Relaxed surfaces of In3CdGeN5 (C2221)

Miller indices refer to the conventional cell with roughly a = 23.5 Å, b = 5.0 Å, c = 5.0 Å. A slab's termination, or an adsorbate's site, needn't be the most stable one. Unless it was free, the lattice is the bulk crystal's, which may come from another functional.

A (011) slab (12 Cd, 12 Ge, 36 In and 60 N atoms), relaxed in r2SCAN:
120
Lattice="7.0293 0 0 0 23.5787 0 0 0 23.6639" pbc="T T F"
N 3.53 14.389 7.217
N 7.012 18.917 7.173
N 3.712 9.318 7.344
N 3.544 23.463 7.339
N 0.224 4.504 7.356
N 3.274 4.513 7.352
Cd 1.74 8.447 7.434
N 6.809 9.348 7.364
Cd 5.261 3.699 7.45
N 7.006 23.29 7.489
In 1.778 13.428 7.618
In 5.221 22.293 7.629
In 1.809 22.383 7.648
Ge 1.752 3.662 7.711
Ge 5.265 8.501 7.652
In 5.229 13.351 7.674
N 7.001 14.455 7.702
In 1.672 17.88 7.673
In 5.339 17.856 7.678
N 3.512 18.849 7.793
N 5.268 7.034 8.752
N 1.751 2.286 8.927
In 0.015 5.873 9.009
In 3.488 5.874 9.009
In 3.545 1.119 9.117
In 6.985 1.125 9.107
In -0.001 10.633 9.092
In 3.49 10.598 9.069
N 1.763 11.865 9.095
N 5.24 11.835 9.215
N 5.263 2.377 9.339
N 1.752 7.094 9.302
Cd 3.505 15.448 9.267
Ge 7.019 15.406 9.306
N 1.512 16.479 9.317
N 5.496 16.476 9.335
Ge 3.505 19.914 9.322
Cd 7.021 19.92 9.268
N 1.967 20.971 9.28
N 5.045 20.968 9.316
Ge 5.269 3.511 10.841
N 3.753 4.621 10.793
N 6.776 4.627 10.792
Ge 1.747 8.2 10.821
Cd 5.259 8.186 10.825
N 0.207 9.287 10.811
N 3.285 9.293 10.82
N 0 14.271 10.817
Cd 1.745 3.552 10.872
N 3.498 18.864 10.879
N 0.018 23.512 10.944
In 1.75 13.017 10.994
In 5.254 13.062 11.021
In 1.74 22.23 11.039
In 5.267 22.274 11.048
N 3.476 23.503 10.985
In 1.743 17.652 11.129
In 5.258 17.658 11.136
N 3.489 14.278 11.24
N 7.018 18.885 11.337
N 1.745 7.096 12.327
N 5.274 2.489 12.423
In 3.505 5.869 12.528
In 7.019 5.863 12.535
In 3.508 1.272 12.642
In 7.022 10.44 12.625
In 3.495 10.484 12.616
In 7.012 1.227 12.67
N 1.715 11.723 12.72
N 5.286 11.714 12.679
N 1.733 2.482 12.847
N 5.264 7.075 12.784
Ge 3.494 15.3 12.823
Cd 7.017 15.341 12.792
Cd 3.503 19.975 12.839
Ge 7.015 19.989 12.843
N 5.478 21.083 12.844
N 1.986 16.416 12.871
N 5.01 16.41 12.871
N 1.526 21.076 12.853
N 0.221 4.689 14.347
N 3.266 4.687 14.328
Ge 5.257 8.124 14.341
N 3.717 9.179 14.348
N 3.5 14.166 14.325
N 3.522 0.045 14.449
Ge 1.744 3.616 14.358
Cd 5.257 3.659 14.397
Cd 1.742 8.13 14.396
N 6.795 9.182 14.384
N 7.01 18.883 14.362
In 5.217 12.908 14.547
N 6.999 0.075 14.569
In 1.778 12.914 14.557
In 1.734 22.423 14.572
In 5.273 22.388 14.595
N 7.011 14.075 14.737
In 1.718 17.663 14.655
In 5.274 17.663 14.655
N 3.495 18.823 14.912
N 5.251 7.06 15.871
In 3.533 1.562 15.99
In 6.984 1.638 16.046
N 1.761 2.665 15.962
In 0.061 6.091 15.991
In 3.423 6.066 15.986
In 3.541 10.504 16.035
In 6.953 10.593 16.016
Ge 7.01 15.451 15.953
Ge 3.497 20.29 16.012
N 1.756 11.501 16.175
Cd 3.502 15.489 16.214
Cd 7.022 20.237 16.23
N 5.218 11.673 16.325
N 1.509 16.294 16.308
N 5.489 16.302 16.312
N 1.954 21.137 16.3
N 5.05 21.107 16.32
N 5.233 2.599 16.447
N 1.75 7.128 16.491

A (510) slab (8 Cd, 8 Ge, 24 In and 40 N atoms), relaxed in r2SCAN:
80
Lattice="4.9656 0 0 0 17.1378 0 0 0 26.7809" pbc="T T F"
N 3.719 13.668 7.141
N 3.769 0.043 7.284
N 3.509 3.603 7.319
Cd 2.654 11.859 7.405
N 3.528 6.634 7.534
N 3.937 10.098 7.489
In 2.696 15.396 7.485
In 2.673 1.739 7.623
In 2.643 8.525 7.672
Ge 2.683 5.086 7.797
In 4.93 13.514 8.889
N 1.35 5.106 9.044
Ge 4.93 10.157 9.04
Cd 4.958 3.333 9.115
In 0.01 6.771 9.145
N 1.05 8.61 9.06
N 1.074 11.663 9.052
N 1.195 15.287 9.075
In 4.953 17.059 9.096
N 1.351 1.581 9.318
N 3.855 10.109 10.616
In 2.456 11.77 10.733
N 3.72 13.54 10.74
N 3.541 0.007 10.779
In 2.453 15.27 10.846
Ge 2.453 1.527 10.856
N 3.519 3.071 10.895
In 2.46 4.943 10.943
Cd 2.472 8.347 10.866
N 3.881 6.555 11.004
N 1.383 1.522 12.385
In 4.927 3.129 12.532
N 1.02 5.004 12.507
In 4.94 9.931 12.469
N 1.234 11.671 12.539
In 4.937 13.441 12.513
Cd 4.937 16.878 12.518
Ge 4.935 6.552 12.559
N 1.071 8.069 12.588
N 1.353 15.101 12.703
N 3.836 6.506 14.078
In 2.445 1.34 14.249
N 3.716 9.936 14.242
N 3.554 13.539 14.193
Ge 2.452 15.055 14.222
Cd 2.454 4.729 14.263
In 2.454 8.166 14.268
In 2.457 11.676 14.312
N 3.503 16.604 14.274
N 3.866 2.948 14.396
N 1.398 15.052 15.777
In 4.943 16.664 15.838
N 1.036 1.399 15.885
Ge 4.935 2.942 15.925
In 4.936 6.337 15.935
Cd 4.954 13.26 15.915
N 1.058 4.462 16.002
N 1.238 8.068 16.041
In 4.939 9.838 16.048
N 1.372 11.499 16.165
N 3.834 2.888 17.463
In 2.493 14.837 17.636
Cd 2.475 1.137 17.666
In 2.471 4.548 17.685
N 3.677 6.321 17.706
N 3.556 9.944 17.729
Ge 2.447 11.45 17.741
N 3.533 12.998 17.721
N 3.832 16.501 17.737
In 2.447 8.093 17.892
Ge 0.2 16.521 18.984
In 0.16 13.082 19.109
In 0.19 2.73 19.158
N 1.045 14.973 19.247
In 0.213 6.211 19.296
N 1.455 11.509 19.292
Cd 0.171 9.748 19.376
N 1.027 0.866 19.462
N 1.286 4.426 19.497
N 1.236 7.939 19.64

A (111) slab (6 Cd, 6 Ge, 18 In and 30 N atoms), relaxed in r2SCAN with the first 20 atoms held:
60
Lattice="7.0293 0 0 1.7608 11.9196 0 0 0 24.3022" pbc="T T F"
In 3.501 0.236 10.703
In 7.015 0.182 10.694
N 5.273 1.462 10.666
N 1.728 1.398 11.095
N 1.739 6.039 11.316
In 3.501 4.8 11.383
In 7.015 4.788 11.381
N 5.263 5.966 11.808
In 3.501 9.406 12.069
In 7.015 9.351 12.061
N 5.292 10.629 12.218
N 1.71 10.619 12.284
Ge 1.74 2.234 12.777
Cd 5.255 2.273 12.783
N 3.249 3.327 12.935
N 7.261 3.325 12.945
Cd 1.74 6.797 13.457
Ge 5.255 6.835 13.463
N 3.714 7.901 13.607
N 6.795 7.897 13.636
N 1.771 2.009 7.093
In 3.476 0.951 7.398
In 7.051 1.019 7.363
N 5.249 2.003 7.598
N 5.254 6.665 7.75
In 3.581 5.51 8.051
In 6.941 5.532 8.053
N 1.752 6.512 8.266
N 1.774 11.139 8.564
N 5.252 11.061 8.623
In 3.484 9.9 8.68
In 7.056 9.954 8.721
Cd 1.747 2.818 9.291
Ge 5.263 2.788 9.3
N 3.735 3.851 9.425
N 6.789 3.855 9.411
Ge 1.748 7.31 9.957
Cd 5.256 7.286 9.992
N 3.283 8.394 10.104
N 7.235 8.387 10.081
N 1.755 0.939 14.109
In 5.213 11.537 14.268
In 1.782 11.605 14.254
N 5.235 0.806 14.499
N 5.247 5.502 14.77
In 3.514 4.282 14.911
In 6.979 4.28 14.914
N 1.731 5.35 15.286
N 1.763 10.008 15.535
In 3.517 8.923 15.675
In 6.993 8.986 15.671
N 5.23 10.106 15.778
Ge 5.241 1.949 15.933
Cd 1.741 1.948 16.212
N 3.722 2.741 16.402
N 6.778 2.72 16.385
Ge 1.731 6.583 16.653
Cd 5.26 6.507 16.904
N 3.296 7.282 17.077
N 7.209 7.321 17.059
